Relaxed point defects in PbO (Pbcm)

Each is one defect in a periodic cell, named by the atoms that it adds and removes. Nearby atoms may have rearranged, and its site needn't be the most stable one. Unless it was free, the lattice is the bulk crystal's, which may come from another functional.

One O vacancy (O31Pb32, charge +2), loosely relaxed in r2SCAN+rVV10:
63
Lattice="-5.9297 0 9.4126 5.9297 0 9.4126 -5.9297 11.0174 0" pbc="T T T"
O -0.836 0.504 1.179
Pb -1.366 2.718 1.179
O -5.151 8.785 1.174
Pb -1.347 0.032 3.526
Pb -1.371 5.549 3.533
Pb -4.581 8.322 3.54
O -0.835 2.229 3.588
O -5.108 10.549 3.563
Pb -1.369 2.73 5.841
O -5.141 3.227 5.847
O 0.789 3.229 5.918
Pb -4.564 5.422 5.855
O -6.727 6.037 5.89
O -0.796 6.038 5.878
Pb -7.322 8.213 5.902
Pb -1.391 8.215 5.868
O -5.161 8.821 5.9
Pb -4.554 10.983 5.879
O -0.827 0.516 6
Pb -1.345 0.043 8.159
Pb 4.581 0.032 8.246
Pb -4.57 2.802 8.233
O -5.132 4.984 8.228
O 0.78 4.99 8.241
Pb -7.3 5.549 8.236
Pb -1.38 5.591 8.151
O -6.752 7.743 8.235
O -0.818 7.773 8.239
Pb -4.582 8.247 8.173
Pb 1.362 2.794 8.302
O -5.125 10.498 8.375
O -0.798 2.157 8.524
Pb -1.374 3.135 10.588
O -5.135 3.235 10.589
O 0.836 3.351 10.588
Pb -4.581 5.455 10.588
Pb 1.372 5.546 10.589
O -0.85 5.946 10.59
O -6.761 6.013 10.59
Pb -7.254 8.198 10.59
Pb -1.376 8.163 10.591
O -5.036 8.666 10.585
Pb -4.292 10.733 10.585
Pb -10.508 10.973 10.592
O -0.803 2.159 12.655
O -5.134 10.498 12.791
Pb -4.568 2.802 12.944
Pb 1.357 2.793 12.875
O -5.133 4.984 12.949
O 0.78 4.99 12.936
O -6.752 7.744 12.945
O -0.821 7.773 12.941
Pb -1.351 0.046 13.023
Pb -1.38 5.59 13.03
Pb -4.581 8.252 13.002
O -0.829 0.518 15.182
Pb -1.368 2.729 15.341
Pb -4.562 5.425 15.32
O -5.161 8.823 15.274
Pb -4.558 10.985 15.297
O -0.836 2.227 17.595
Pb -4.579 8.325 17.637
O -5.108 10.552 17.61

One O vacancy (O31Pb32, charge +1, atomic moments summing to 0.5 μB), relaxed in r2SCAN+rVV10:
63
Lattice="-5.9297 0 9.4126 5.9297 0 9.4126 -5.9297 11.0174 0" pbc="T T T"
O -0.774 0.532 1.178
Pb -1.339 2.727 1.179
O -5.153 8.736 1.175
Pb -1.374 0.033 3.47
O -0.793 2.223 3.544
Pb -1.367 5.562 3.524
Pb -4.584 8.277 3.528
O -5.138 10.487 3.522
Pb -1.345 2.732 5.833
Pb -4.56 10.948 5.844
O -0.832 0.507 5.911
O -5.109 3.26 5.886
O 0.822 3.26 5.877
Pb -4.556 5.466 5.904
O -6.731 6.017 5.898
O -0.8 6.018 5.87
Pb -7.304 8.203 5.879
Pb -1.374 8.203 5.89
O -5.131 8.769 5.888
Pb -1.354 0.065 8.096
Pb -4.546 2.802 8.246
Pb 1.399 2.818 8.214
O -5.125 4.988 8.241
O 0.819 5.003 8.223
Pb -1.357 5.53 8.198
Pb -7.297 5.563 8.247
O -0.822 7.722 8.235
O -6.753 7.76 8.244
O -5.13 10.528 8.216
Pb 4.554 0.033 8.302
O -0.771 2.225 8.285
Pb -4.583 8.325 8.253
Pb 1.202 0.032 10.591
Pb -1.323 2.776 10.589
O -5.1 3.274 10.588
O 0.823 3.286 10.587
Pb -4.563 5.472 10.588
Pb 1.356 5.483 10.586
O -0.84 5.941 10.59
O -6.738 6.034 10.591
Pb -7.331 8.207 10.591
Pb -1.393 8.151 10.59
O -5.181 8.849 10.588
Pb -10.476 10.917 10.59
O -0.774 2.226 12.891
Pb -4.545 2.802 12.931
O -5.124 4.987 12.936
O -0.823 7.72 12.945
O -6.755 7.759 12.936
Pb -4.584 8.324 12.925
Pb 1.395 2.818 12.961
O 0.818 5.003 12.952
Pb -1.357 5.529 12.982
O -5.137 10.524 12.958
Pb -1.358 0.069 13.086
O -0.832 0.509 15.268
Pb -4.555 5.466 15.273
O -5.133 8.774 15.289
Pb -4.56 10.953 15.33
Pb -1.345 2.733 15.35
O -0.794 2.222 17.635
Pb -4.583 8.28 17.646
O -5.139 10.49 17.653

One Pb vacancy (O32Pb31, charge -2), loosely relaxed in r2SCAN+rVV10:
63
Lattice="-5.9297 0 9.4126 5.9297 0 9.4126 -5.9297 11.0174 0" pbc="T T T"
O -0.871 0.384 1.173
Pb -1.305 2.614 1.172
O -5.154 8.762 1.171
Pb -1.319 5.517 3.36
O -0.726 2.22 3.542
Pb -4.594 8.297 3.52
O -5.099 10.499 3.541
Pb -1.327 0.047 3.577
Pb -1.293 2.742 5.844
O -5.078 3.275 5.826
O -6.744 6.033 5.825
Pb -1.371 8.184 5.843
O -0.759 0.525 5.907
O 0.854 3.276 5.927
Pb -4.574 5.479 5.902
O -0.819 6.029 5.933
Pb -7.305 8.186 5.913
O -5.133 8.753 5.883
Pb -4.536 10.932 5.909
Pb 4.602 0.045 8.181
Pb -1.345 0.069 8.234
O -0.775 2.247 8.243
Pb 1.388 2.841 8.228
O -5.104 5.064 8.16
Pb -1.394 5.572 8.233
O -6.777 7.746 8.242
O -0.842 7.784 8.241
O -5.121 10.459 8.246
O 0.775 5.008 8.263
Pb -4.602 8.212 8.314
Pb -4.485 2.951 8.369
Pb -7.245 5.515 8.396
O -0.784 0.538 10.584
Pb -1.333 2.732 10.586
O -5.089 2.855 10.583
O 0.822 3.282 10.583
Pb 1.339 5.496 10.585
O -0.854 6.049 10.585
O -7.078 6.118 10.583
Pb -1.392 8.245 10.586
Pb -7.382 8.264 10.583
O -5.158 8.769 10.582
Pb -10.511 11.008 10.582
Pb -4.561 10.953 10.583
Pb -4.483 2.955 12.797
Pb -4.606 8.21 12.849
Pb -1.34 0.067 12.934
O -0.776 2.246 12.928
Pb 1.385 2.839 12.94
O 0.775 5.008 12.906
Pb -1.395 5.572 12.938
O -6.78 7.747 12.928
O -0.839 7.784 12.93
O -5.118 10.458 12.918
O -5.107 5.068 13.007
O -0.761 0.521 15.264
Pb -1.295 2.738 15.326
Pb -4.579 5.481 15.267
O -5.131 8.749 15.282
Pb -4.539 10.928 15.256
O -0.728 2.219 17.627
Pb -4.597 8.295 17.647
O -5.1 10.497 17.624

One Pb vacancy (O32Pb31, charge -1, atomic moments summing to 0.8 μB), loosely relaxed in r2SCAN+rVV10:
63
Lattice="-5.9297 0 9.4126 5.9297 0 9.4126 -5.9297 11.0174 0" pbc="T T T"
O -0.87 0.382 1.173
Pb -1.29 2.625 1.173
O -5.159 8.729 1.17
Pb -1.233 5.561 3.426
O -0.716 2.231 3.547
Pb -4.59 8.299 3.523
O -5.112 10.493 3.54
Pb -1.337 0.056 3.566
O -5.062 3.27 5.831
O -0.835 6.017 5.835
Pb -1.367 8.216 5.844
O -0.767 0.519 5.904
Pb -1.289 2.731 5.857
O 0.869 3.268 5.921
Pb -4.568 5.469 5.89
O -6.767 6.02 5.911
Pb -7.292 8.214 5.914
O -5.123 8.746 5.892
Pb -4.54 10.942 5.902
Pb -1.345 0.07 8.236
Pb 4.593 0.057 8.193
O -0.769 2.248 8.241
Pb 1.39 2.843 8.243
O -5.08 5.043 8.174
O 0.759 5.019 8.235
Pb -1.418 5.564 8.248
O -0.836 7.761 8.205
O -5.117 10.474 8.244
Pb -7.177 5.555 8.325
O -6.745 7.748 8.286
Pb -4.572 8.252 8.318
Pb -4.473 2.911 8.357
O -0.787 0.538 10.585
Pb -1.343 2.731 10.586
O -5.06 2.817 10.583
O 0.817 3.294 10.584
Pb 1.318 5.516 10.581
O -7.349 6.036 10.587
O -0.911 6.035 10.582
Pb -1.398 8.247 10.585
Pb -7.401 8.3 10.585
O -5.165 8.768 10.583
Pb -10.513 10.998 10.582
Pb -4.561 10.964 10.583
Pb -4.47 2.906 12.808
Pb -4.565 8.257 12.848
Pb -1.343 0.071 12.935
O -0.768 2.249 12.929
Pb 1.39 2.848 12.925
O 0.765 5.026 12.929
Pb -1.414 5.565 12.925
O -6.74 7.751 12.884
O -5.115 10.476 12.923
O -5.072 5.042 12.999
O -0.839 7.764 12.958
O -0.769 0.518 15.267
Pb -1.289 2.731 15.315
Pb -4.565 5.464 15.284
O -5.126 8.748 15.274
Pb -4.54 10.944 15.265
O -0.718 2.231 17.624
Pb -4.586 8.298 17.642
O -5.113 10.491 17.626

One interstitial O atom (O33Pb32, charge -2), loosely relaxed in r2SCAN+rVV10:
65
Lattice="-5.9297 0 9.4126 5.9297 0 9.4126 -5.9297 11.0174 0" pbc="T T T"
O -5.211 8.83 1.044
O -0.839 0.541 1.17
Pb -1.379 2.745 1.19
Pb -1.363 0.1 3.521
O -0.854 2.289 3.546
Pb -4.451 8.383 3.523
O -5.132 10.76 3.53
Pb -1.466 5.55 3.642
O -3.072 6.882 4.69
Pb -7.255 8.24 5.814
Pb -1.468 8.209 5.757
O -5.112 8.881 5.823
Pb 1.356 0.04 5.854
O -0.831 0.554 5.899
Pb -1.368 2.74 5.891
O -5.135 3.02 5.876
O 0.802 3.26 5.916
Pb -4.455 5.393 5.879
O -0.693 6.033 5.908
O -6.657 6.077 5.884
Pb -1.368 0.046 8.229
Pb 4.546 0.007 8.219
Pb -4.604 2.801 8.244
Pb -7.312 5.604 8.212
Pb -1.342 5.558 8.194
O -6.752 7.803 8.207
Pb -4.584 8.32 8.18
O -5.13 10.519 8.218
O -0.808 2.245 8.251
Pb 1.363 2.819 8.253
O 0.83 5.001 8.29
O -0.867 7.73 8.266
O -5.213 4.939 8.359
O -5.098 8.773 10.529
O -0.812 0.509 10.574
Pb -1.376 2.707 10.592
O -5.144 3.256 10.65
O 0.792 3.254 10.601
Pb -4.621 5.483 10.632
Pb 1.341 5.453 10.642
O -6.795 6.041 10.558
O -0.827 5.972 10.617
Pb -7.269 8.214 10.633
Pb -1.384 8.174 10.612
Pb -10.532 10.97 10.57
Pb -4.57 10.956 10.568
Pb -1.373 0.014 12.933
O -0.835 2.199 12.925
Pb -4.562 2.793 12.934
O -6.617 7.728 12.915
O -0.721 7.698 12.939
O -5.13 10.513 12.903
Pb 1.351 2.714 12.963
O 0.807 4.888 12.997
O -4.977 4.999 12.989
Pb -1.333 5.539 13.009
Pb -4.501 8.325 12.985
Pb -4.502 5.449 15.246
O -4.98 8.771 15.239
O -0.858 0.467 15.277
Pb -1.366 2.657 15.303
Pb -4.565 10.978 15.297
Pb -4.626 8.287 17.595
O -5.148 10.514 17.58
O -0.839 2.209 17.652

One interstitial O atom (O33Pb32, charge -1, atomic moments summing to 0.9 μB), loosely relaxed in r2SCAN+rVV10:
65
Lattice="-5.9297 0 9.4126 5.9297 0 9.4126 -5.9297 11.0174 0" pbc="T T T"
O -5.135 8.803 1.131
O -0.823 0.531 1.173
Pb -1.377 2.734 1.181
Pb -1.368 0.093 3.524
O -0.834 2.278 3.538
Pb -4.507 8.425 3.549
O -5.12 10.688 3.524
Pb -1.431 5.546 3.597
O -3.237 6.897 4.679
Pb -7.264 8.227 5.843
Pb -1.431 8.222 5.803
O -5.136 8.9 5.833
Pb 1.35 0.051 5.887
O -0.834 0.554 5.891
Pb -1.375 2.742 5.888
O -5.124 3.081 5.881
O 0.796 3.278 5.901
Pb -4.496 5.353 5.855
O -0.754 6.034 5.897
O -6.631 6.053 5.878
Pb 4.549 0.021 8.232
Pb -1.371 0.053 8.23
O -0.811 2.249 8.244
Pb 1.362 2.821 8.244
Pb -7.283 5.581 8.211
Pb -1.347 5.561 8.221
O -6.743 7.785 8.198
Pb -4.576 8.323 8.184
O -5.131 10.523 8.221
Pb -4.584 2.791 8.255
O -5.143 4.966 8.28
O 0.827 5.008 8.283
O -0.83 7.736 8.281
O -6.762 6.036 10.545
O -5.102 8.763 10.536
O -0.816 0.505 10.578
Pb -1.373 2.703 10.589
O 0.798 3.246 10.596
O -5.145 3.279 10.62
Pb 1.357 5.444 10.635
Pb -4.593 5.488 10.62
O -0.811 5.99 10.627
Pb -7.275 8.212 10.607
Pb -1.349 8.193 10.613
Pb -10.513 10.983 10.559
Pb -4.573 10.953 10.572
Pb -1.376 0.01 12.934
O -0.836 2.197 12.932
Pb 1.347 2.7 12.935
Pb -4.563 2.815 12.935
O -6.672 7.734 12.925
O -0.701 7.719 12.946
O -5.134 10.497 12.916
O 0.793 4.868 12.984
O -5.014 5.018 12.971
Pb -1.333 5.542 12.98
Pb -4.533 8.307 12.972
O -0.843 0.474 15.286
Pb -1.368 2.661 15.3
Pb -4.539 5.47 15.259
O -5.018 8.757 15.258
Pb -4.569 10.961 15.296
Pb -4.593 8.284 17.605
O -5.147 10.492 17.613
O -0.823 2.221 17.652

One interstitial Pb atom (O32Pb33, charge +4), loosely relaxed in r2SCAN+rVV10:
65
Lattice="-5.9297 0 9.4126 5.9297 0 9.4126 -5.9297 11.0174 0" pbc="T T T"
Pb -1.371 2.676 1.051
O -0.832 0.532 1.201
O -5.133 8.871 1.309
Pb -1.043 5.102 3.084
O -0.8 2.433 3.519
Pb -4.889 8.556 3.518
Pb -1.46 0.238 3.592
O -5.195 10.674 3.565
Pb -2.672 6.87 4.685
O -5.194 3.109 5.843
O -5.169 8.78 5.806
O -0.828 0.609 5.895
O 0.793 3.355 5.872
Pb -4.874 5.229 5.897
O -6.892 5.97 5.877
O -0.926 6.203 5.946
Pb 1.331 0.013 5.98
Pb -1.38 2.797 5.956
Pb -7.376 8.216 5.979
Pb -1.061 8.645 6.314
O -5.126 4.896 8.106
Pb -1.412 0.078 8.234
Pb -4.555 2.644 8.193
O 0.817 5.055 8.25
O -6.728 7.653 8.215
Pb -4.579 8.279 8.244
O -5.182 10.441 8.218
Pb 4.554 0.069 8.343
O -0.832 2.273 8.253
Pb 1.34 2.838 8.262
Pb -7.341 5.474 8.265
Pb -1.348 5.609 8.293
O -0.633 7.822 8.334
Pb -4.36 5.329 10.417
O -5.099 3.202 10.514
O -6.554 5.946 10.488
Pb -7.272 8.161 10.533
Pb -4.557 0.104 10.615
O -0.834 0.483 10.57
Pb -1.408 2.678 10.588
O 0.749 3.334 10.599
Pb 1.346 5.497 10.576
O -0.803 6.118 10.612
Pb -1.415 8.297 10.559
O -5.108 8.717 10.566
Pb -4.59 10.935 10.562
Pb 1.331 2.753 12.842
O -4.867 4.978 12.83
Pb -1.443 5.554 12.848
O -0.826 2.154 12.927
O -6.846 7.567 12.875
O -0.971 7.808 12.948
Pb -4.621 8.229 12.904
O -5.141 10.415 12.948
Pb -7.314 10.982 12.872
Pb -4.5 2.728 13.008
O 0.77 5.003 13.009
Pb 1.423 0.02 15.221
Pb -1.458 2.528 15.232
O -0.804 0.338 15.304
Pb -4.616 5.542 15.329
O -4.881 8.789 15.401
O -0.829 2.216 17.618
O -5.103 10.56 17.72
Pb -4.37 8.432 17.804

One interstitial Pb atom (O32Pb33, charge +2), loosely relaxed in r2SCAN+rVV10:
65
Lattice="-5.9297 0 9.4126 5.9297 0 9.4126 -5.9297 11.0174 0" pbc="T T T"
Pb -1.374 2.703 1.087
O -0.913 0.536 1.168
O -5.278 8.922 1.169
Pb -0.793 5.188 3.204
Pb -4.88 8.593 3.42
O -0.779 2.387 3.538
O -5.26 10.722 3.527
Pb -1.492 0.227 3.573
O -4.992 5.108 3.59
Pb -2.944 6.583 4.399
O -0.861 0.586 5.91
Pb -1.361 2.791 5.927
O -5.227 3.18 5.889
O 0.826 3.308 5.87
O -0.796 6.056 5.879
O -5.204 8.798 5.861
Pb -4.632 10.995 5.946
O -6.953 5.965 5.959
Pb -7.383 8.233 5.965
Pb -1.116 8.358 6.038
Pb -4.876 5.324 6.202
Pb -4.633 2.588 8.196
Pb -1.323 5.574 8.214
O -0.714 7.777 8.232
Pb -4.588 8.334 8.231
O -5.168 10.507 8.244
Pb -1.423 11.013 8.238
Pb -1.408 0.093 8.262
O -0.821 2.285 8.259
Pb 1.352 2.796 8.261
O -5.321 4.768 8.292
O 0.836 5.007 8.255
O -6.74 7.705 8.267
Pb -7.44 5.564 8.375
Pb -4.316 5.286 10.369
O -6.475 6.003 10.539
Pb -1.479 8.228 10.514
Pb -4.651 0.095 10.568
O -0.824 0.538 10.586
Pb -1.37 2.731 10.61
O -5.08 3.152 10.593
O 0.8 3.33 10.623
Pb 1.367 5.499 10.558
O -0.785 6.077 10.576
Pb -7.21 8.19 10.627
O -5.075 8.792 10.569
Pb -4.583 11 10.596
Pb -1.39 0.036 12.906
O -0.803 2.241 12.942
Pb 1.363 2.845 12.945
O -4.614 4.959 12.854
Pb -1.335 5.568 12.919
O -6.668 7.58 12.912
O -1.002 7.821 12.943
Pb -4.511 8.288 12.9
O -5.158 10.46 12.94
Pb -4.46 2.651 12.992
Pb 1.366 0.001 15.225
O -0.847 0.427 15.274
Pb -1.463 2.61 15.264
O -4.922 8.773 15.34
Pb -4.507 5.491 15.362
O -0.889 2.169 17.629
O -5.143 10.584 17.635
Pb -4.478 8.428 17.764

One interstitial Pb atom (O32Pb33, charge +3, atomic moments summing to 0.9 μB), loosely relaxed in r2SCAN+rVV10:
65
Lattice="-5.9297 0 9.4126 5.9297 0 9.4126 -5.9297 11.0174 0" pbc="T T T"
Pb -1.384 2.688 1.062
O -0.865 0.539 1.191
O -5.204 8.917 1.238
Pb -0.992 5.11 3.112
O -0.804 2.419 3.527
Pb -4.874 8.541 3.47
Pb -1.476 0.229 3.591
O -5.231 10.684 3.553
Pb -2.648 6.871 4.682
O -5.173 8.781 5.831
O -0.839 0.601 5.899
O -5.226 3.105 5.854
O 0.795 3.341 5.874
Pb -1.378 2.793 5.957
Pb -4.866 5.249 5.951
O -0.85 6.189 5.951
Pb -7.375 8.215 5.961
Pb -4.608 11.007 5.956
Pb -1.02 8.631 6.284
Pb -1.407 0.07 8.237
Pb -4.589 2.638 8.189
O -5.201 4.85 8.174
O -6.726 7.657 8.225
Pb -4.58 8.285 8.222
O -5.176 10.453 8.225
Pb 4.538 0.055 8.331
O -0.829 2.266 8.254
Pb 1.344 2.828 8.261
O 0.828 5.04 8.252
Pb -7.377 5.49 8.273
Pb -1.326 5.615 8.267
O -0.634 7.823 8.32
Pb -4.361 5.314 10.393
O -5.106 3.182 10.546
O -6.552 5.944 10.499
Pb -4.592 0.114 10.617
O -0.832 0.49 10.57
Pb -1.402 2.686 10.587
O 0.757 3.322 10.596
Pb 1.349 5.492 10.597
O -0.798 6.113 10.599
Pb -7.25 8.155 10.559
Pb -1.45 8.281 10.554
O -5.097 8.732 10.564
Pb -4.586 10.946 10.564
O -4.817 4.969 12.841
O -0.835 2.162 12.924
Pb 1.324 2.774 12.87
Pb -1.438 5.558 12.866
O -6.771 7.579 12.867
O -0.992 7.812 12.938
Pb -4.579 8.243 12.901
O -5.141 10.427 12.946
Pb -7.313 10.986 12.873
Pb -4.498 2.711 13.007
O 0.771 5.003 12.988
Pb 1.429 0.036 15.222
Pb -1.469 2.537 15.234
O -0.806 0.348 15.294
Pb -4.577 5.526 15.332
O -0.991 5.964 15.299
O -4.84 8.798 15.39
O -0.86 2.206 17.626
O -5.113 10.582 17.684
Pb -4.376 8.448 17.829

One interstitial Pb atom (O32Pb33, charge +1, atomic moments summing to 0.6 μB), loosely relaxed in r2SCAN+rVV10:
65
Lattice="-5.9297 0 9.4126 5.9297 0 9.4126 -5.9297 11.0174 0" pbc="T T T"
Pb -1.417 2.651 1.082
O -0.874 0.506 1.181
O -5.23 8.906 1.197
Pb -0.984 5.067 3.011
O -0.795 2.316 3.537
Pb -4.818 8.449 3.468
O -5.228 10.631 3.536
Pb -1.454 0.157 3.589
Pb -2.572 6.777 4.685
O -0.85 0.585 5.901
Pb -1.362 2.787 5.905
O -5.244 3.141 5.882
O 0.811 3.315 5.86
Pb -7.427 8.23 5.918
O -5.247 8.828 5.867
Pb -4.621 10.994 5.902
Pb -4.869 5.332 5.995
O -0.742 6.167 5.982
Pb -1.03 8.642 6.29
Pb -1.384 0.076 8.237
O -0.822 2.273 8.244
Pb -4.628 2.66 8.186
Pb 1.356 2.819 8.247
O -5.272 4.834 8.222
Pb -1.3 5.589 8.231
O -6.778 7.733 8.204
Pb -4.619 8.317 8.17
O -5.148 10.511 8.228
Pb 4.533 0.041 8.3
O 0.844 5.01 8.27
Pb -7.415 5.563 8.294
O -0.648 7.772 8.344
Pb -4.372 5.342 10.348
O -6.525 6.069 10.45
Pb -4.612 0.065 10.632
O -0.818 0.505 10.582
Pb -1.382 2.695 10.592
O -5.142 3.208 10.582
O 0.782 3.275 10.601
O -0.826 6.067 10.599
Pb -7.23 8.221 10.615
Pb -1.454 8.242 10.563
O -5.087 8.787 10.551
Pb -4.569 10.969 10.577
Pb 1.324 5.465 10.659
O -0.847 2.184 12.933
Pb 1.313 2.795 12.938
O -4.761 5 12.878
Pb -1.477 5.557 12.897
O -6.696 7.631 12.855
O -1.001 7.793 12.94
Pb -4.547 8.255 12.915
Pb -7.297 11.001 12.911
Pb -4.488 2.729 12.973
O 0.704 4.968 12.964
O -5.124 10.464 12.952
Pb 1.441 0.019 15.247
Pb -1.464 2.583 15.246
O -0.795 0.421 15.288
Pb -4.535 5.516 15.302
O -1.048 5.972 15.313
O -4.791 8.78 15.347
O -0.882 2.198 17.638
O -5.12 10.563 17.655
Pb -4.402 8.409 17.844

O in place of one Pb atom (O33Pb31, charge -2), loosely relaxed in r2SCAN+rVV10:
64
Lattice="-5.9297 0 9.4126 5.9297 0 9.4126 -5.9297 11.0174 0" pbc="T T T"
O -0.831 0.431 1.178
Pb -1.17 2.692 1.177
O -5.163 8.751 1.179
Pb -1.196 5.481 3.508
Pb -4.567 8.294 3.486
O -5.077 10.503 3.538
Pb -1.296 0.072 3.55
O -0.647 2.233 3.558
O -5.003 3.25 5.815
Pb -1.306 8.196 5.844
O -0.72 0.511 5.914
Pb -1.219 2.723 5.864
O 0.929 3.256 5.948
Pb -4.488 5.463 5.851
O -6.665 6.038 5.875
O -0.733 6.037 5.898
Pb -7.244 8.196 5.922
O -5.085 8.752 5.888
Pb -4.492 10.927 5.898
O -4.949 5.036 8.113
Pb -1.293 0.046 8.231
Pb 4.638 0.068 8.217
Pb -1.401 5.561 8.219
O -0.818 7.761 8.247
O -5.064 10.464 8.248
O -0.726 2.223 8.252
Pb 1.434 2.838 8.271
Pb -4.387 2.908 8.303
O 0.769 4.988 8.264
Pb -7.126 5.478 8.259
O -6.722 7.731 8.275
Pb -4.547 8.223 8.315
Pb -4.535 0.026 10.587
O -0.742 0.508 10.589
O -4.929 2.728 10.588
Pb -1.316 2.706 10.59
O 0.836 3.28 10.587
Pb 1.244 5.543 10.592
O -6.623 6.02 10.588
O -1.036 6.02 10.591
O -8.191 6.105 10.594
Pb -1.403 8.245 10.587
Pb -7.32 8.327 10.588
O -5.034 8.778 10.589
Pb -4.501 10.965 10.587
Pb -1.292 0.047 12.946
O -0.726 2.22 12.928
Pb 1.433 2.833 12.908
Pb -4.386 2.913 12.868
O 0.76 4.98 12.917
O -6.716 7.729 12.906
O -0.816 7.761 12.94
Pb -4.538 8.218 12.851
O -5.065 10.459 12.929
Pb -1.406 5.565 12.955
O -4.948 5.043 13.06
O -0.72 0.506 15.266
Pb -1.223 2.719 15.315
Pb -4.485 5.465 15.323
O -5.077 8.747 15.294
Pb -4.491 10.923 15.276
O -0.649 2.231 17.62
O -5.073 10.503 17.64
Pb -4.569 8.294 17.688

O in place of one Pb atom (O33Pb31, charge -4), loosely relaxed in r2SCAN+rVV10:
64
Lattice="-5.9297 0 9.4126 5.9297 0 9.4126 -5.9297 11.0174 0" pbc="T T T"
O -0.786 0.475 1.177
Pb -1.333 2.645 1.179
O -5.027 8.802 1.175
Pb -1.425 5.469 3.382
O -0.696 2.262 3.531
Pb -4.658 8.271 3.48
O -5.065 10.492 3.501
Pb -1.264 0.05 3.564
Pb -1.302 2.707 5.846
O -5.106 3.306 5.848
Pb -4.649 5.525 5.827
O -6.823 5.99 5.799
Pb -1.394 8.155 5.783
O -5.196 8.698 5.792
O -0.705 0.518 5.894
O 0.823 3.309 5.913
O -0.898 5.988 5.967
Pb -7.32 8.156 5.984
Pb -4.496 10.781 6.034
Pb -1.303 0.027 8.233
Pb 4.666 0.049 8.204
O -0.814 2.252 8.237
Pb 1.36 2.798 8.206
O -5.156 5.174 8.168
O 0.737 4.978 8.292
O -6.866 7.638 8.315
O -0.946 7.78 8.265
O -5.104 10.606 8.26
Pb -4.485 3.047 8.416
Pb -7.35 5.466 8.389
Pb -1.461 5.583 8.383
Pb -4.514 7.652 8.716
O -0.788 0.538 10.588
Pb -1.346 2.695 10.59
O -5.15 3.088 10.588
O 0.815 3.219 10.587
Pb 1.404 5.433 10.588
O -7.129 6.053 10.591
O -0.696 6.115 10.59
O -3.44 6.818 10.581
Pb -7.548 8.214 10.593
Pb -1.541 8.279 10.591
O -5.359 8.783 10.592
Pb -4.558 10.888 10.588
Pb -10.438 10.977 10.588
Pb -4.507 7.634 12.452
Pb -4.485 3.051 12.762
Pb -1.454 5.582 12.805
Pb -1.299 0.03 12.95
O -0.816 2.256 12.941
O 0.741 4.979 12.882
O -6.864 7.639 12.866
O -0.943 7.779 12.916
O -5.099 10.628 12.913
Pb 1.361 2.795 12.97
O -5.161 5.178 13.009
Pb -4.495 10.779 15.144
O -0.703 0.52 15.287
Pb -1.301 2.707 15.336
Pb -4.653 5.53 15.351
O -5.201 8.697 15.382
O -0.697 2.262 17.649
Pb -4.66 8.269 17.697
O -5.066 10.49 17.672

O in place of one Pb atom (O33Pb31, charge -3, atomic moments summing to 0.8 μB), loosely relaxed in r2SCAN+rVV10:
64
Lattice="-5.9297 0 9.4126 5.9297 0 9.4126 -5.9297 11.0174 0" pbc="T T T"
O -0.831 0.378 1.177
Pb -1.319 2.584 1.177
O -5.041 8.745 1.177
Pb -1.382 5.451 3.35
O -0.712 2.198 3.542
O -5.069 10.481 3.521
Pb -1.288 0.005 3.587
Pb -4.615 8.267 3.568
Pb -1.301 2.703 5.846
O -5.101 3.28 5.843
O -6.793 6.004 5.805
Pb -1.42 8.148 5.785
O -5.206 8.717 5.824
O -0.738 0.499 5.92
O 0.83 3.281 5.918
Pb -4.622 5.5 5.908
O -0.869 6.002 5.966
Pb -7.348 8.149 5.984
Pb -4.527 10.828 6.01
Pb -1.342 0.035 8.245
Pb 4.641 0.002 8.181
O -0.788 2.232 8.242
Pb 1.38 2.82 8.197
O -5.146 5.069 8.168
O 0.76 4.977 8.277
Pb -1.429 5.572 8.316
O -6.917 7.666 8.285
O -0.888 7.777 8.291
O -5.13 10.458 8.269
Pb -4.484 2.96 8.376
Pb -7.305 5.45 8.419
Pb -4.62 8.023 8.599
O -0.825 0.566 10.589
Pb -1.331 2.74 10.591
O -5.109 2.891 10.586
O 0.843 3.214 10.588
Pb 1.405 5.423 10.587
O -0.711 6.035 10.592
O -7.05 6.075 10.59
O -3.302 7.363 10.587
Pb -7.629 8.186 10.591
Pb -1.333 8.217 10.591
O -5.496 8.868 10.588
Pb -10.466 10.997 10.588
Pb -4.611 10.958 10.589
Pb -4.618 8.013 12.571
Pb -4.484 2.968 12.797
Pb -1.343 0.033 12.933
O -0.786 2.231 12.937
O 0.763 4.977 12.899
Pb -1.425 5.57 12.871
O -6.919 7.668 12.895
O -0.887 7.775 12.893
O -5.131 10.458 12.904
Pb 1.381 2.818 12.98
O -5.153 5.077 13.011
Pb -4.527 10.824 15.162
O -0.738 0.495 15.259
Pb -1.302 2.7 15.334
Pb -4.626 5.503 15.272
O -5.207 8.711 15.351
O -0.713 2.195 17.636
Pb -4.615 8.266 17.608
O -5.07 10.478 17.654
